Relaxed structures from a DFT study of W on S's site in free-standing monolayer WS2 (2H) under 2% biaxial compression

They can include metastable forms and reference structures, such as a clean host or a free molecule. Learned potentials proposed many of the starting structures, and made any amorphous part.

A slab (S71W37, charge +2), relaxed in r2SCAN+rVV10:
108
Lattice="18.6395 0 0 -9.3197 16.1423 0 0 0 19" pbc="T T F"
S -0.009 1.788 7.777
S 15.46 1.753 7.883
S -1.544 4.587 7.856
S -7.671 15.201 7.856
S 7.695 15.199 7.882
S 3.091 1.814 7.979
S 6.207 1.806 8.03
S 9.311 1.8 8.043
S 12.41 1.804 8.017
S 1.563 4.459 7.979
S 4.658 4.483 8.033
S 7.756 4.483 8.047
S 10.855 4.482 8.03
S 13.955 4.49 7.974
S -3.117 7.197 7.987
S 0.018 7.213 7.984
S 3.115 7.162 8.03
S 6.207 7.165 8.047
S 9.307 7.166 8.037
S 12.414 7.177 8.013
S 7.756 9.849 8.03
S -4.658 9.866 8.009
S -1.545 9.88 8.01
S 1.568 9.874 8.029
S 4.662 9.853 8.043
S 10.87 9.852 8.013
S -6.199 12.535 7.988
S 6.214 12.534 8.018
S 9.314 12.529 7.975
S -3.089 12.555 8.011
S 0.012 12.562 8.031
S 3.111 12.551 8.037
S -4.617 15.241 7.985
S 4.631 15.228 8.007
S -1.538 15.253 8.03
S 1.552 15.251 8.037
W 17.057 2.726 9.329
W 9.335 16.096 9.326
W 3.111 0.007 9.523
W 15.538 0.002 9.537
W 1.433 2.62 9.536
W -3.102 5.37 9.536
W 0.009 5.381 9.522
W 10.866 13.461 9.536
W 6.213 0.004 9.603
W 9.323 0.006 9.625
W 12.437 0.009 9.609
W 4.626 2.687 9.603
W 7.754 2.691 9.63
W 10.874 2.695 9.621
W 14.007 2.704 9.555
W 3.087 5.353 9.603
W 6.201 5.373 9.633
W 9.314 5.379 9.628
W 12.426 5.381 9.595
W -4.661 8.07 9.591
W -1.552 8.072 9.577
W 1.557 8.069 9.602
W 4.655 8.059 9.631
W 7.763 8.066 9.628
W 10.869 8.068 9.61
W -6.214 10.76 9.592
W -3.105 10.762 9.597
W 0.006 10.763 9.61
W 3.114 10.761 9.626
W 6.218 10.759 9.621
W 9.321 10.76 9.595
W -4.658 13.453 9.578
W -1.549 13.456 9.611
W 1.562 13.457 9.622
W 4.673 13.456 9.61
W 7.792 13.466 9.556
S 3.002 1.765 11.14
S -1.502 4.414 11.067
S 1.476 4.407 11.14
S 14.009 4.488 11.149
S 9.338 12.576 11.15
S -7.804 15.326 11.067
W -0.573 1.457 11.223
S 6.178 1.788 11.199
S 9.321 1.798 11.212
S 12.47 1.813 11.18
S 15.632 1.784 11.168
S 4.626 4.464 11.203
S 7.759 4.481 11.219
S 10.886 4.489 11.202
S -3.095 7.145 11.152
S -0.008 7.148 11.151
S 3.085 7.146 11.199
S 6.207 7.168 11.219
S 9.324 7.176 11.21
S 12.435 7.173 11.185
S -4.661 9.864 11.179
S -1.556 9.854 11.181
S 1.552 9.857 11.199
S 4.664 9.862 11.212
S 7.778 9.872 11.203
S 10.876 9.872 11.185
S -6.233 12.579 11.152
S -3.117 12.558 11.181
S 0.001 12.555 11.2
S 3.123 12.562 11.205
S 6.252 12.582 11.18
S -1.561 15.248 11.199
S -4.687 15.251 11.151
S 1.568 15.255 11.205
S 4.689 15.261 11.173
S 7.806 15.332 11.168

A slab (S71W37, charge +2, net moment 2 μB), relaxed in r2SCAN+rVV10:
108
Lattice="18.6395 0 0 -9.3197 16.1423 0 0 0 19" pbc="T T F"
S -0.009 1.788 7.717
S 15.468 1.77 7.811
S -1.552 4.562 7.811
S -7.698 15.207 7.812
S 7.714 15.2 7.81
S 3.1 1.813 7.888
S 6.214 1.802 7.947
S 12.414 1.811 7.936
S 1.567 4.468 7.888
S 4.665 4.487 7.948
S 13.96 4.491 7.915
S -3.116 7.187 7.933
S 0.01 7.202 7.919
S 3.114 7.17 7.947
S -1.552 9.875 7.944
S -6.207 12.541 7.934
S 3.105 12.546 7.948
S 6.222 12.535 7.936
S 9.317 12.534 7.916
S -3.097 12.551 7.944
S -4.63 15.24 7.919
S 1.546 15.248 7.948
S 4.622 15.223 7.902
S 9.314 1.801 7.962
S 7.764 4.488 7.968
S 10.863 4.487 7.96
S 6.216 7.17 7.968
S 9.314 7.171 7.969
S 12.419 7.178 7.956
S -4.663 9.863 7.953
S 1.562 9.868 7.95
S 4.663 9.855 7.963
S 7.765 9.854 7.961
S 10.873 9.856 7.956
S 0.002 12.556 7.952
S -1.545 15.251 7.95
W 17.08 2.689 9.29
W 9.315 16.137 9.289
W 1.454 2.632 9.434
W 6.208 16.139 9.43
W 3.098 0.015 9.455
W 6.211 0.006 9.526
W 9.322 0.004 9.542
W 12.435 0.008 9.516
W 4.635 2.686 9.518
W 7.757 2.693 9.549
W 10.876 2.694 9.543
W 14.007 2.698 9.485
W 0.008 5.364 9.455
W 3.09 5.36 9.518
W 12.429 5.38 9.535
W 15.54 5.359 9.484
W -4.658 8.067 9.537
W -1.551 8.07 9.516
W 1.557 8.066 9.526
W 4.657 8.06 9.549
W 10.871 8.069 9.55
W -6.216 10.765 9.537
W -3.107 10.761 9.535
W 0.004 10.759 9.536
W 3.111 10.761 9.542
W 6.218 10.762 9.544
W 9.321 10.764 9.535
W -4.659 13.454 9.516
W -1.553 13.456 9.536
W 1.557 13.454 9.535
W 4.671 13.454 9.516
W 7.788 13.471 9.485
W 10.858 13.469 9.485
W 6.207 5.377 9.551
W 9.318 5.379 9.556
W 7.765 8.07 9.556
S -1.493 4.395 11.015
S -7.813 15.343 11.015
S 3.005 1.785 11.054
S 6.182 1.792 11.119
S 9.32 1.794 11.13
S 12.468 1.803 11.099
S 15.655 1.758 11.077
S 1.494 4.399 11.054
S 4.63 4.466 11.116
S 7.758 4.481 11.141
S 10.885 4.482 11.133
S 14.008 4.473 11.09
S -3.089 7.14 11.095
S -0.002 7.138 11.08
S 3.089 7.147 11.119
S 6.207 7.168 11.141
S 9.32 7.174 11.142
S 12.435 7.17 11.128
S -4.66 9.864 11.122
S -1.552 9.855 11.116
S 1.554 9.855 11.121
S 4.661 9.864 11.131
S 7.771 9.875 11.133
S 10.874 9.873 11.128
S -6.234 12.587 11.096
S -3.114 12.56 11.117
S 0.002 12.556 11.121
S 3.122 12.565 11.117
S 6.242 12.586 11.099
S 9.324 12.584 11.091
S -4.692 15.262 11.081
S -1.56 15.251 11.121
S 1.57 15.253 11.117
S 4.686 15.26 11.075
S 7.796 15.368 11.076
W -0.512 1.495 11.283

A slab (S71W37, net moment 2 μB), relaxed in r2SCAN+rVV10:
108
Lattice="18.6395 0 0 -9.3197 16.1423 0 0 0 19" pbc="T T F"
S -0.002 1.806 7.713
S 3.148 1.794 7.814
S 15.497 1.797 7.819
S -1.558 4.509 7.843
S 1.553 4.51 7.847
S -7.703 15.205 7.78
S 7.706 15.213 7.789
S 6.232 1.8 7.893
S 9.32 1.797 7.915
S 12.408 1.798 7.894
S 4.665 4.5 7.905
S 7.767 4.495 7.928
S 10.865 4.494 7.924
S 13.967 4.5 7.895
S -3.111 7.179 7.918
S 0.002 7.19 7.909
S 3.111 7.173 7.933
S 6.213 7.183 7.943
S 9.315 7.183 7.943
S 12.42 7.184 7.933
S -4.661 9.86 7.932
S -1.551 9.862 7.928
S 1.559 9.861 7.936
S 4.663 9.86 7.946
S 7.763 9.866 7.942
S 10.869 9.865 7.935
S -6.21 12.536 7.903
S -3.094 12.539 7.913
S 0.005 12.543 7.925
S 3.104 12.54 7.925
S 6.215 12.543 7.919
S 9.315 12.549 7.899
S -4.615 15.223 7.862
S -1.537 15.237 7.906
S 1.544 15.236 7.911
S 4.623 15.225 7.874
W 0.007 0.016 9.266
W 3.124 0.006 9.396
W 15.52 0.016 9.409
W 1.528 2.646 9.36
W -1.527 2.655 9.368
W -0.007 5.363 9.45
W 6.22 0 9.472
W 9.321 0 9.497
W 12.423 0.003 9.479
W 4.656 2.688 9.458
W 7.765 2.691 9.5
W 10.874 2.692 9.499
W 13.983 2.692 9.456
W 3.09 5.354 9.488
W 6.208 5.38 9.513
W 9.318 5.384 9.519
W 12.426 5.382 9.504
W 15.54 5.363 9.475
W -4.658 8.067 9.516
W -1.553 8.062 9.505
W 1.552 8.061 9.513
W 4.655 8.065 9.53
W 7.765 8.077 9.531
W 10.872 8.077 9.525
W -6.214 10.767 9.512
W -3.105 10.758 9.512
W 0.001 10.755 9.516
W 3.107 10.759 9.524
W 6.216 10.77 9.526
W 9.319 10.776 9.514
W -1.551 13.449 9.5
W -7.767 13.475 9.456
W -4.657 13.451 9.477
W 1.555 13.45 9.506
W 4.662 13.457 9.492
W 7.774 13.487 9.468
S 3.037 1.776 10.996
S 15.602 1.793 11
S -1.514 4.391 11.022
S 1.489 4.376 11.031
S -4.678 15.262 11.032
S 4.682 15.271 11.044
S -7.794 15.367 10.979
S 7.811 15.395 10.997
S 6.191 1.789 11.062
S 9.32 1.793 11.084
S 12.449 1.796 11.064
S 4.639 4.457 11.072
S 7.76 4.476 11.096
S 10.879 4.479 11.093
S 13.996 4.465 11.064
S -3.096 7.142 11.084
S -0.005 7.134 11.073
S 3.09 7.136 11.095
S 6.208 7.166 11.111
S 9.321 7.175 11.111
S 12.431 7.169 11.101
S -4.66 9.866 11.098
S -1.554 9.854 11.097
S 1.551 9.854 11.104
S 4.661 9.867 11.111
S 7.772 9.882 11.11
S 10.873 9.882 11.102
S -6.226 12.592 11.067
S -3.114 12.564 11.082
S 0 12.557 11.093
S 3.115 12.567 11.093
S 6.234 12.599 11.08
S 9.325 12.605 11.064
S -1.56 15.25 11.076
S 1.561 15.253 11.08
W 0.031 1.54 11.287

A slab (S71W37), relaxed in r2SCAN+rVV10:
108
Lattice="18.6395 0 0 -9.3197 16.1423 0 0 0 19" pbc="T T F"
S 3.19 1.74 7.727
S -0.004 1.79 7.682
S 1.548 4.583 7.729
S -1.593 4.505 7.816
S -0.003 7.242 7.844
S -7.768 15.199 7.815
S -4.602 15.208 7.842
S 6.225 1.805 7.908
S 15.535 1.79 7.888
S 4.676 4.493 7.882
S 13.954 4.477 7.916
S -3.13 7.182 7.892
S 3.123 7.178 7.909
S 12.407 7.167 7.939
S -4.669 9.859 7.916
S -1.551 9.885 7.903
S 1.57 9.884 7.921
S 10.857 9.85 7.939
S -6.218 12.53 7.891
S -3.087 12.545 7.902
S 9.301 12.535 7.915
S 0.019 12.565 7.928
S -1.527 15.249 7.92
S 4.659 15.244 7.934
S 7.764 15.248 7.888
S 9.327 1.799 7.953
S 12.431 1.797 7.951
S 7.765 4.484 7.954
S 10.861 4.479 7.959
S 6.213 7.172 7.954
S 9.307 7.167 7.962
S 4.669 9.867 7.954
S 7.756 9.855 7.959
S 3.12 12.561 7.951
S 6.219 12.557 7.951
S 1.566 15.253 7.951
W 1.566 2.697 9.175
W 0.06 0.09 9.38
W -1.444 2.696 9.381
W 4.603 2.7 9.433
W 3.087 5.325 9.434
W -0.044 5.399 9.37
W -6.218 16.094 9.367
W 9.324 0.002 9.529
W 12.443 0.005 9.534
W 15.557 0.014 9.483
W 7.753 2.686 9.526
W 10.88 2.689 9.544
W 14.013 2.696 9.507
W 6.19 5.367 9.525
W 9.311 5.376 9.548
W 12.425 5.377 9.527
W 15.531 5.376 9.461
W -1.559 8.076 9.464
W 1.547 8.065 9.474
W 4.651 8.061 9.527
W 7.758 8.065 9.548
W 10.867 8.067 9.535
W 13.977 8.069 9.503
W -3.108 10.76 9.493
W 0.003 10.764 9.502
W 3.111 10.763 9.529
W 6.216 10.767 9.544
W 9.317 10.762 9.527
W 12.423 10.759 9.503
W -4.658 13.443 9.463
W -1.549 13.452 9.502
W 1.561 13.456 9.53
W 4.673 13.463 9.534
W 7.788 13.477 9.506
W 10.868 13.452 9.461
W -3.114 16.139 9.473
S 2.895 1.706 10.993
S 15.671 1.814 11.037
S 1.372 4.343 10.995
S -1.493 4.437 10.997
S -0.014 7.145 11.02
S -4.692 15.248 11.019
S -7.776 15.322 10.996
S 7.854 15.353 11.036
S 6.134 1.793 11.056
S 9.308 1.791 11.118
S 12.468 1.802 11.113
S 4.59 4.443 11.069
S 7.739 4.47 11.119
S 10.879 4.483 11.126
S 14.014 4.485 11.087
S 3.067 7.105 11.057
S -3.09 7.158 11.061
S 6.188 7.156 11.119
S 9.316 7.172 11.131
S 12.438 7.174 11.107
S 1.545 9.843 11.087
S -4.657 9.866 11.085
S -1.556 9.853 11.072
S 4.652 9.855 11.119
S 7.769 9.87 11.126
S 10.879 9.874 11.107
S -6.218 12.577 11.061
S -3.118 12.558 11.071
S -0.006 12.551 11.098
S 3.115 12.558 11.116
S 6.242 12.586 11.113
S 9.338 12.584 11.086
S -1.576 15.248 11.086
S 1.561 15.25 11.116
S 4.701 15.269 11.103
W 0.516 2.089 11.318

A slab (S71W37, net moment 4 μB), relaxed in r2SCAN+rVV10:
108
Lattice="18.6395 0 0 -9.3197 16.1423 0 0 0 19" pbc="T T F"
S 0.007 1.789 7.645
S 3.13 1.794 7.722
S 15.533 1.804 7.741
S -1.563 4.483 7.74
S 1.564 4.53 7.704
S -7.739 15.216 7.707
S 7.719 15.207 7.69
S 6.222 1.799 7.802
S 9.323 1.797 7.824
S 12.426 1.799 7.806
S 4.675 4.488 7.785
S 7.776 4.483 7.82
S 10.877 4.483 7.826
S 13.979 4.483 7.806
S -3.112 7.172 7.805
S -0.006 7.199 7.775
S 3.115 7.188 7.787
S 6.22 7.174 7.811
S 9.326 7.168 7.826
S 12.429 7.169 7.825
S -4.661 9.858 7.821
S -1.56 9.871 7.809
S 1.55 9.874 7.8
S 4.659 9.863 7.805
S 7.768 9.854 7.809
S 10.879 9.854 7.816
S -6.211 12.541 7.798
S 6.203 12.537 7.784
S 9.323 12.536 7.776
S -3.107 12.553 7.812
S -0.006 12.559 7.812
S 3.096 12.553 7.8
S -4.646 15.239 7.784
S -1.552 15.248 7.814
S 1.544 15.248 7.81
S 4.633 15.238 7.774
W 1.52 2.714 9.241
W 9.291 16.137 9.216
W 3.084 0.012 9.318
W -1.482 2.66 9.281
W 0.009 5.37 9.323
W 3.099 5.377 9.35
W 7.766 13.457 9.342
W 6.228 16.138 9.318
W 6.204 0.006 9.386
W 9.318 0.001 9.403
W 12.43 0.002 9.383
W 4.645 2.692 9.36
W 7.762 2.69 9.404
W 10.883 2.688 9.407
W 14.005 2.682 9.373
W -3.087 5.363 9.373
W 6.212 5.38 9.392
W 9.324 5.377 9.412
W 12.437 5.374 9.406
W -4.654 8.064 9.405
W -1.553 8.068 9.382
W 1.553 8.071 9.372
W 4.659 8.07 9.389
W 7.768 8.069 9.402
W 10.877 8.068 9.41
W -6.215 10.763 9.4
W -3.109 10.762 9.401
W -0.002 10.762 9.392
W 3.105 10.762 9.388
W 6.213 10.761 9.387
W 9.32 10.761 9.387
W -4.669 13.457 9.383
W -1.559 13.455 9.398
W 1.552 13.453 9.393
W 4.66 13.452 9.37
W 10.864 13.46 9.353
S 2.987 1.804 10.906
S 15.644 1.777 10.908
S -1.485 4.403 10.912
S 1.513 4.426 10.901
S 0.005 7.145 10.941
S 9.313 12.577 10.946
S -7.834 15.339 10.901
S -4.702 15.268 10.944
S 4.69 15.256 10.939
S 7.803 15.311 10.892
S 6.179 1.798 10.97
S 9.32 1.793 10.989
S 12.461 1.789 10.974
S 4.636 4.477 10.953
S 7.757 4.482 10.988
S 10.884 4.478 10.994
S 14.013 4.464 10.971
S -3.086 7.148 10.973
S 3.094 7.155 10.956
S 6.205 7.171 10.98
S 9.319 7.174 10.994
S 12.436 7.168 10.993
S -4.66 9.864 10.987
S -1.551 9.857 10.977
S 1.553 9.856 10.97
S 4.658 9.866 10.973
S 7.765 9.872 10.978
S 10.869 9.873 10.985
S -6.235 12.581 10.965
S -3.12 12.564 10.979
S -0.001 12.555 10.98
S 3.115 12.56 10.969
S 6.226 12.575 10.952
S 1.562 15.247 10.978
S -1.567 15.251 10.981
W 0.21 1.59 11.355

A slab (S71W37, charge +1, net moment 1 μB), relaxed in r2SCAN+rVV10:
108
Lattice="18.6395 0 0 -9.3197 16.1423 0 0 0 19" pbc="T T F"
S -0.004 1.791 7.727
S 15.462 1.77 7.81
S -1.545 4.563 7.822
S -7.692 15.212 7.821
S 7.71 15.194 7.809
S 3.101 1.81 7.908
S 12.412 1.809 7.947
S 1.565 4.469 7.909
S 13.964 4.492 7.927
S -3.114 7.188 7.944
S 0.012 7.204 7.931
S -6.205 12.541 7.944
S 6.219 12.533 7.946
S 9.32 12.537 7.926
S -4.627 15.24 7.931
S 4.617 15.22 7.909
S 6.211 1.803 7.964
S 9.313 1.801 7.976
S 4.665 4.487 7.964
S 7.764 4.486 7.984
S 10.863 4.488 7.973
S 3.114 7.166 7.965
S 6.214 7.17 7.984
S 9.316 7.171 7.984
S 12.42 7.178 7.969
S -4.661 9.864 7.966
S -1.552 9.873 7.959
S 1.56 9.869 7.965
S 4.663 9.854 7.976
S 7.765 9.854 7.973
S 10.873 9.857 7.969
S 3.102 12.543 7.96
S -3.098 12.552 7.959
S 0.002 12.556 7.966
S -1.546 15.249 7.965
S 1.541 15.247 7.96
W 17.074 2.68 9.293
W 9.304 16.134 9.29
W 6.21 16.14 9.429
W 3.107 0.016 9.468
W 6.211 0.004 9.541
W 12.431 0.006 9.525
W 1.453 2.631 9.461
W 4.632 2.69 9.534
W 14.01 2.695 9.493
W -3.094 5.362 9.492
W 0.013 5.372 9.469
W 3.092 5.356 9.534
W 12.431 5.378 9.546
W -4.657 8.067 9.548
W -1.55 8.067 9.528
W 1.556 8.066 9.541
W -6.215 10.766 9.548
W -3.106 10.762 9.548
W 0.003 10.761 9.55
W 9.321 10.766 9.546
W -7.776 13.472 9.492
W -4.662 13.456 9.529
W 1.558 13.454 9.548
W 4.668 13.452 9.524
W 7.785 13.474 9.492
W 9.321 0.004 9.555
W 7.758 2.691 9.564
W 10.877 2.693 9.555
W 6.206 5.376 9.567
W 9.319 5.38 9.569
W 4.656 8.062 9.564
W 7.766 8.07 9.569
W 10.873 8.071 9.562
W 3.111 10.759 9.555
W 6.218 10.762 9.555
W -1.552 13.454 9.55
S -1.491 4.389 11.017
S -7.817 15.349 11.017
S 3.007 1.782 11.074
S 6.18 1.792 11.132
S 9.322 1.795 11.143
S 12.471 1.8 11.107
S 15.658 1.757 11.073
S 1.493 4.402 11.074
S 4.632 4.467 11.133
S 10.887 4.482 11.144
S 14.014 4.471 11.097
S -3.089 7.139 11.107
S -0.002 7.141 11.096
S 3.089 7.146 11.132
S 12.437 7.169 11.138
S -4.659 9.865 11.133
S -1.552 9.853 11.128
S 1.554 9.856 11.135
S 4.662 9.866 11.143
S 7.772 9.877 11.143
S 10.873 9.876 11.138
S -6.235 12.588 11.107
S -3.116 12.561 11.128
S 0.004 12.557 11.134
S 3.122 12.564 11.128
S 6.242 12.589 11.107
S 9.325 12.59 11.097
S -1.56 15.249 11.135
S -4.689 15.26 11.095
S 1.57 15.253 11.128
S 4.69 15.262 11.077
S 7.797 15.369 11.071
S 7.76 4.48 11.154
S 6.207 7.17 11.154
S 9.323 7.175 11.154
W -0.478 1.511 11.273

A slab (S71W37, charge +1, net moment 3 μB), relaxed in r2SCAN+rVV10:
108
Lattice="18.6395 0 0 -9.3197 16.1423 0 0 0 19" pbc="T T F"
S 0.009 1.787 7.691
S 3.17 1.778 7.758
S 15.535 1.807 7.816
S -1.567 4.472 7.82
S 4.681 4.5 7.842
S 1.555 4.553 7.751
S -7.74 15.22 7.792
S 4.628 15.235 7.843
S 7.712 15.205 7.765
S 6.242 1.798 7.856
S 9.333 1.797 7.885
S 12.429 1.8 7.873
S 7.784 4.491 7.883
S 10.883 4.489 7.896
S 13.978 4.488 7.882
S -3.115 7.172 7.89
S -0.012 7.195 7.862
S 3.114 7.183 7.867
S 6.224 7.183 7.883
S 9.331 7.177 7.901
S 12.429 7.176 7.907
S -4.667 9.863 7.911
S -1.567 9.868 7.894
S 1.546 9.867 7.88
S 4.658 9.86 7.882
S 7.773 9.86 7.89
S 10.879 9.861 7.905
S -6.229 12.55 7.896
S -3.116 12.549 7.896
S 3.092 12.545 7.872
S 6.202 12.533 7.86
S 9.331 12.542 7.866
S -0.01 12.551 7.888
S -4.638 15.229 7.853
S -1.548 15.241 7.881
S 1.544 15.243 7.877
W 18.613 0.017 9.285
W 1.569 2.71 9.251
W 3.103 0.015 9.385
W -1.478 2.642 9.36
W 4.669 2.699 9.41
W 14.005 2.682 9.447
W 0.003 5.356 9.397
W 3.097 5.36 9.419
W 4.654 13.448 9.442
W 7.764 13.456 9.422
W 6.219 16.141 9.388
W 6.21 0.009 9.45
W 9.32 0.002 9.468
W 12.426 0.001 9.45
W 7.773 2.693 9.463
W 10.886 2.69 9.474
W -3.089 5.359 9.455
W 6.218 5.383 9.457
W 9.327 5.381 9.482
W 12.436 5.377 9.483
W -4.656 8.064 9.492
W -1.557 8.064 9.469
W 1.552 8.064 9.453
W 4.659 8.065 9.466
W 7.77 8.071 9.479
W 10.877 8.072 9.494
W -3.113 10.762 9.488
W -0.005 10.757 9.474
W 3.103 10.757 9.465
W 6.212 10.76 9.465
W 9.319 10.766 9.477
W 12.42 10.769 9.494
W -4.674 13.462 9.47
W -1.56 13.453 9.474
W 1.55 13.451 9.465
W 10.85 13.48 9.452
S 3.026 1.813 10.964
S 6.192 1.805 11.028
S 12.458 1.787 11.043
S 15.634 1.774 10.981
S -1.492 4.393 10.989
S 1.501 4.395 10.977
S 4.648 4.474 11.014
S 14.008 4.461 11.049
S 0.004 7.133 11.021
S 3.095 7.139 11.03
S 3.111 12.557 11.043
S 6.218 12.574 11.028
S 9.302 12.583 11.038
S 1.56 15.247 11.047
S -4.687 15.278 11.021
S -1.564 15.256 11.049
S 4.682 15.255 11.009
S 7.782 15.302 10.954
S -7.809 15.392 11.034
S 9.324 1.794 11.054
S 7.762 4.482 11.053
S 10.883 4.477 11.067
S -3.089 7.143 11.058
S 6.208 7.168 11.054
S 9.318 7.172 11.072
S 12.433 7.166 11.077
S -4.661 9.865 11.077
S -1.552 9.854 11.063
S 1.553 9.851 11.051
S 4.656 9.861 11.051
S 7.761 9.871 11.06
S 10.866 9.873 11.076
S -6.241 12.592 11.057
S -3.12 12.568 11.062
S -0.001 12.555 11.056
W 0.457 1.542 11.309

A slab (S71W37, charge +2, net moment 2 μB), relaxed in HSE06:
108
Lattice="18.5744 0 0 -9.2872 16.0859 0 0 0 19" pbc="T T F"
S -0.008 1.783 7.712
S 15.417 1.768 7.805
S -1.551 4.542 7.801
S 7.689 15.148 7.801
S -7.676 15.152 7.8
S 3.091 1.808 7.869
S 6.192 1.796 7.93
S 9.282 1.795 7.946
S 12.373 1.806 7.923
S 1.563 4.453 7.87
S 4.65 4.472 7.932
S 10.826 4.472 7.946
S 13.911 4.476 7.905
S 3.104 7.145 7.93
S -3.107 7.16 7.92
S 0.009 7.176 7.904
S 12.375 7.153 7.942
S -4.647 9.829 7.938
S -1.548 9.839 7.928
S 1.556 9.834 7.933
S 4.647 9.821 7.946
S 7.738 9.82 7.945
S 10.835 9.821 7.941
S -6.188 12.497 7.92
S -3.088 12.507 7.928
S 0.002 12.513 7.935
S 3.095 12.504 7.932
S 6.201 12.492 7.922
S 9.285 12.49 7.904
S -4.615 15.187 7.904
S -1.54 15.197 7.934
S 1.541 15.196 7.933
S 4.608 15.172 7.889
S 7.738 4.472 7.951
S 6.194 7.146 7.95
S 9.283 7.146 7.954
W 17.023 2.682 9.283
W 9.285 16.08 9.279
W 3.081 0.012 9.436
W 1.459 2.629 9.407
W 0.003 5.343 9.436
W 6.187 16.083 9.416
W 6.189 0.006 9.505
W 9.289 0.004 9.521
W 12.393 0.008 9.498
W 4.619 2.677 9.497
W 7.73 2.683 9.528
W 10.838 2.684 9.524
W 13.957 2.692 9.471
W 3.079 5.341 9.497
W 15.486 5.34 9.47
W 6.185 5.358 9.529
W 9.285 5.361 9.536
W 12.385 5.362 9.517
W -4.643 8.039 9.518
W -1.546 8.042 9.496
W 1.552 8.038 9.504
W 4.641 8.033 9.527
W 7.737 8.041 9.535
W 10.833 8.042 9.53
W -6.195 10.726 9.518
W -3.096 10.724 9.514
W 0.003 10.722 9.514
W 3.1 10.723 9.52
W 6.196 10.724 9.523
W 9.288 10.726 9.516
W -4.644 13.407 9.496
W -1.548 13.408 9.514
W 1.552 13.407 9.514
W 4.655 13.409 9.497
W 7.762 13.421 9.468
W 10.819 13.423 9.47
S 2.996 1.778 11.027
S -1.489 4.384 11
S 1.489 4.386 11.027
S -7.785 15.289 11
S 15.596 1.749 11.061
S 6.16 1.786 11.092
S 9.287 1.788 11.105
S 12.422 1.796 11.077
S 4.616 4.452 11.09
S 7.731 4.465 11.115
S 10.844 4.467 11.109
S 13.956 4.461 11.071
S -3.08 7.119 11.073
S -0.001 7.113 11.055
S 3.079 7.123 11.092
S 6.184 7.143 11.114
S 9.287 7.149 11.117
S 12.39 7.146 11.104
S -4.643 9.831 11.098
S -1.546 9.821 11.091
S 1.548 9.821 11.095
S 4.644 9.829 11.104
S 7.743 9.839 11.108
S 10.836 9.838 11.104
S -6.211 12.541 11.073
S -3.103 12.517 11.091
S 0.002 12.512 11.095
S 3.11 12.52 11.091
S 6.219 12.54 11.075
S 9.292 12.537 11.07
S -4.676 15.209 11.055
S -1.555 15.197 11.095
S 1.563 15.2 11.091
S 4.668 15.206 11.054
S 7.764 15.308 11.058
W -0.527 1.474 11.288

A slab (S71W37, net moment 2 μB), relaxed in HSE06:
108
Lattice="18.5744 0 0 -9.2872 16.0859 0 0 0 19" pbc="T T F"
S -0.001 1.798 7.711
S 3.137 1.787 7.804
S 15.442 1.79 7.811
S -1.553 4.494 7.834
S 1.549 4.495 7.837
S -7.682 15.152 7.776
S 7.684 15.16 7.786
S 6.208 1.794 7.883
S 9.287 1.791 7.904
S 12.366 1.792 7.884
S 4.649 4.484 7.895
S 7.74 4.479 7.917
S 10.828 4.478 7.914
S 13.919 4.484 7.886
S 3.101 7.147 7.921
S -3.101 7.153 7.908
S 0.002 7.165 7.897
S 6.192 7.158 7.932
S 9.283 7.158 7.932
S 12.377 7.158 7.922
S -4.645 9.825 7.921
S -1.546 9.828 7.917
S 1.553 9.826 7.923
S 4.647 9.826 7.935
S 7.737 9.831 7.932
S 10.831 9.83 7.925
S -6.19 12.493 7.894
S -3.085 12.495 7.902
S 0.005 12.5 7.912
S 3.093 12.496 7.913
S 6.195 12.5 7.91
S 9.283 12.505 7.892
S -4.601 15.169 7.853
S -1.532 15.184 7.894
S 1.539 15.183 7.898
S 4.609 15.172 7.865
W 0.008 0.016 9.266
W 1.525 2.639 9.345
W 3.112 0.005 9.383
W 15.467 0.014 9.395
W -1.524 2.647 9.353
W 4.639 2.678 9.444
W 13.934 2.683 9.442
W -0.005 5.345 9.434
W -7.741 13.427 9.445
W 6.198 -0.001 9.457
W 9.289 0 9.481
W 12.38 0.002 9.463
W 7.738 2.681 9.484
W 10.836 2.682 9.483
W 3.081 5.337 9.473
W 15.486 5.344 9.461
W 6.187 5.361 9.498
W 9.285 5.364 9.504
W 12.383 5.363 9.49
W -4.642 8.038 9.501
W -1.548 8.034 9.489
W 1.546 8.033 9.496
W 4.64 8.037 9.514
W 7.738 8.048 9.516
W 10.834 8.048 9.51
W -6.192 10.729 9.497
W -3.094 10.72 9.496
W 0.001 10.718 9.499
W 3.097 10.721 9.507
W 6.194 10.732 9.51
W 9.287 10.737 9.5
W -4.641 13.404 9.462
W -1.545 13.402 9.484
W 1.55 13.403 9.489
W 4.646 13.409 9.477
W 7.748 13.438 9.458
S 3.028 1.767 10.978
S 6.17 1.782 11.042
S 12.405 1.788 11.044
S 15.544 1.784 10.982
S -1.507 4.379 11.003
S 1.485 4.366 11.011
S 13.946 4.45 11.046
S -6.203 12.546 11.049
S 9.293 12.557 11.048
S -4.661 15.208 11.012
S 4.665 15.216 11.024
S -7.764 15.309 10.964
S 7.78 15.335 10.981
S 9.287 1.786 11.063
S 4.624 4.442 11.053
S 7.733 4.46 11.076
S 10.841 4.462 11.073
S -3.086 7.118 11.064
S -0.004 7.111 11.052
S 3.08 7.113 11.074
S 6.186 7.141 11.091
S 9.288 7.149 11.091
S 12.388 7.143 11.081
S -4.643 9.832 11.078
S -1.549 9.82 11.076
S 1.546 9.819 11.082
S 4.644 9.832 11.09
S 7.744 9.846 11.09
S 10.835 9.846 11.084
S -3.103 12.52 11.062
S 0 12.513 11.071
S 3.104 12.522 11.072
S 6.211 12.553 11.062
S -1.554 15.197 11.055
S 1.555 15.199 11.059
W 0.032 1.562 11.289
